Relaxed structures: P-3m1 SnSe2(0001) on I-42m Ag2BaGeS4(100)

4 cells of SnSe2(0001) on 1 of Ag2BaGeS4(100), with [1-100] along [010]; the film is strained by +4.3% and +2.6% in the plane and −3.3% along its normal. The learned potential PET-MAD placed the film on the substrate, for up to three pairs of terminations. DFT then relaxed up to 6 Å on each side of the interface, with the rest of the substrate held and the rest of the film rigid, and the same atoms of each slab alone.

The interface (14 Ag, 7 Ba, 7 Ge, 28 S, 32 Se and 16 Sn atoms), relaxed in r2SCAN+rVV10:
104
Lattice="6.8125 0 0 0 8.0011 0 0 0 60.48" pbc="T T F"
S 1.235 2.613 6.884
S 5.571 5.387 6.885
Ge 6.81 4.001 8.074
Ag 3.254 2.575 8.282
Ag 3.553 5.416 8.283
Ba 0.004 7.997 8.316
S 5.453 2.768 9.411
S 1.356 5.232 9.41
S 2.095 1.252 10.385
S 4.718 6.751 10.385
Ag 6.772 1.869 11.61
Ag 0.035 6.132 11.612
Ge 3.406 0.001 11.656
Ba 3.408 4.003 11.7
S 4.7 1.251 12.955
S 2.113 6.75 12.955
S 1.293 2.75 13.774
S 5.519 5.252 13.774
Ba 0 0 15.068
Ag 3.406 2 15.068
Ge 0 4.001 15.068
Ag 3.406 6.001 15.068
S 5.519 2.75 16.361
S 1.293 5.252 16.361
S 2.113 1.251 17.181
S 4.7 6.75 17.181
Ge 3.406 0 18.474
Ag 0 2 18.474
Ba 3.406 4.001 18.474
Ag 0 6.001 18.474
S 4.7 1.251 19.767
S 2.113 6.75 19.767
S 1.293 2.75 20.587
S 5.519 5.252 20.587
Ba 0 0 21.88
Ag 3.406 2 21.88
Ge 0 4.001 21.88
Ag 3.406 6.001 21.88
S 5.519 2.75 23.174
S 1.293 5.252 23.174
S 2.113 1.251 23.993
S 4.7 6.75 23.993
Ge 3.407 0 25.3
Ag 6.812 1.594 25.3
Ba 3.407 3.997 25.258
Ag 6.809 6.395 25.3
S 4.714 1.235 26.59
S 2.096 6.762 26.585
S 1.326 2.683 27.503
S 5.486 5.306 27.507
Ag 3.455 2.578 28.702
Ag 3.336 5.428 28.666
Ge 6.809 3.987 28.775
Ba 0.001 7.991 28.816
S 5.522 2.652 29.975
S 1.306 5.295 29.991
Se 6.411 0.411 32.524
Se 2.964 2.466 32.527
Se 6.351 4.513 32.6
Se 3.004 6.499 32.559
Sn 4.095 0.454 34.078
Sn 0.725 2.464 34.058
Sn 4.128 4.477 34.117
Sn 0.696 6.464 34.113
Se 1.825 0.475 35.613
Se 5.264 2.418 35.589
Se 1.861 4.448 35.618
Se 5.236 6.491 35.652
Se 6.388 0.447 38.539
Se 2.982 2.447 38.539
Se 6.388 4.447 38.539
Se 2.982 6.448 38.539
Sn 4.12 0.448 40.071
Sn 0.713 2.449 40.071
Sn 4.12 4.449 40.071
Sn 0.713 6.449 40.071
Se 1.851 0.444 41.602
Se 5.258 2.445 41.602
Se 1.851 4.445 41.602
Se 5.258 6.445 41.602
Se 6.388 0.447 44.554
Se 2.982 2.447 44.554
Se 6.388 4.447 44.554
Se 2.982 6.448 44.554
Sn 4.12 0.448 46.085
Sn 0.713 2.449 46.085
Sn 4.12 4.449 46.085
Sn 0.713 6.449 46.085
Se 1.851 0.444 47.617
Se 5.258 2.445 47.617
Se 1.851 4.445 47.617
Se 5.258 6.445 47.617
Se 6.413 0.463 50.556
Se 3.007 2.464 50.556
Se 6.413 4.464 50.556
Se 3.007 6.464 50.556
Sn 4.144 0.461 52.088
Sn 0.737 2.462 52.088
Sn 4.144 4.462 52.088
Sn 0.737 6.462 52.088
Se 1.874 0.46 53.613
Se 5.281 2.46 53.613
Se 1.874 4.46 53.613
Se 5.281 6.46 53.613

The strained slab of P-3m1 SnSe2(0001) alone (32 Se and 16 Sn atoms), relaxed in r2SCAN+rVV10:
48
Lattice="6.8125 0 0 0 8.0011 0 0 0 34.56" pbc="T T F"
Se 6.384 0.428 6.75
Se 2.978 2.429 6.75
Se 6.384 4.429 6.751
Se 2.978 6.428 6.75
Sn 4.111 0.428 8.279
Sn 0.705 2.428 8.279
Sn 4.111 4.429 8.28
Sn 0.705 6.429 8.279
Se 1.838 0.428 9.811
Se 5.244 2.429 9.812
Se 1.838 4.429 9.812
Se 5.244 6.429 9.812
Se 6.392 0.429 12.729
Se 2.985 2.429 12.729
Se 6.392 4.429 12.729
Se 2.985 6.429 12.729
Sn 4.123 0.43 14.261
Sn 0.717 2.43 14.261
Sn 4.123 4.43 14.261
Sn 0.717 6.431 14.261
Se 1.855 0.426 15.792
Se 5.261 2.426 15.792
Se 1.855 4.427 15.792
Se 5.261 6.427 15.792
Se 6.392 0.429 18.744
Se 2.985 2.429 18.744
Se 6.392 4.429 18.744
Se 2.985 6.429 18.744
Sn 4.123 0.43 20.275
Sn 0.717 2.43 20.275
Sn 4.123 4.43 20.275
Sn 0.717 6.431 20.275
Se 1.855 0.426 21.807
Se 5.261 2.426 21.807
Se 1.855 4.427 21.807
Se 5.261 6.427 21.807
Se 6.417 0.445 24.746
Se 3.011 2.445 24.746
Se 6.417 4.446 24.746
Se 3.011 6.446 24.746
Sn 4.147 0.443 26.278
Sn 0.741 2.443 26.278
Sn 4.147 4.444 26.278
Sn 0.741 6.444 26.278
Se 1.878 0.441 27.803
Se 5.284 2.442 27.803
Se 1.878 4.442 27.803
Se 5.284 6.442 27.803
